Relaxed crystal structures

Ca2Pd3Au4 (Fmmm), relaxed in r2SCAN:
{"group": "Fmmm", "cell": {"a": 5.344, "b": 9.274, "c": 13.734}, "sites": [["Ca", "8i", 0, 0, 0.37], ["Pd", "4a", 0, 0, 0], ["Pd", "8e", 0.25, 0.25, 0], ["Au", "16m", 0, 0.1605, 0.1707]]}

Y3Pd2Au3 (P4/mmm), relaxed in r2SCAN:
{"group": "P4/mmm", "cell": {"a": 3.638, "c": 12.535}, "sites": [["Au", "1a", 0, 0, 0], ["Y", "2h", 0.5, 0.5, 0.1426], ["Au", "2g", 0, 0, 0.2618], ["Pd", "2h", 0.5, 0.5, 0.3798], ["Y", "1b", 0, 0, 0.5]]}

CePd7Au4 (P-1), relaxed in r2SCAN:
{"group": "P-1", "cell": {"a": 4.967, "b": 5.726, "c": 7.607, "alpha": 77.02, "beta": 71.85, "gamma": 89.71}, "sites": [["Ce", "1a", 0, 0, 0], ["Pd", "1c", 0, 0.5, 0], ["Pd", "2i", 0.1659, 0.9237, 0.3293], ["Pd", "2i", 0.3299, 0.3233, 0.6748], ["Pd", "2i", 0.4977, 0.7471, 0.9984], ["Au", "2i", 0.1625, 0.4246, 0.3315], ["Au", "2i", 0.3455, 0.8212, 0.6593]]}

Pd5Au2Sb (I4/mmm), relaxed in r2SCAN:
{"group": "I4/mmm", "cell": {"a": 4.127, "c": 15.181}, "sites": [["Pd", "2a", 0, 0, 0], ["Pd", "8g", 0, 0.5, 0.1221], ["Au", "4e", 0, 0, 0.2488], ["Sb", "2b", 0, 0, 0.5]]}

PdAuO2 (C2/m), relaxed in r2SCAN:
{"group": "C2/m", "cell": {"a": 12.44, "b": 3.043, "c": 6.188, "beta": 108.71}, "sites": [["Pd", "2a", 0, 0, 0], ["Pd", "2d", 0, 0.5, 0.5], ["Au", "4i", 0.2331, 0, 0.7858], ["O", "4i", 0.0601, 0, 0.7252], ["O", "4i", 0.4003, 0, 0.8366]]}
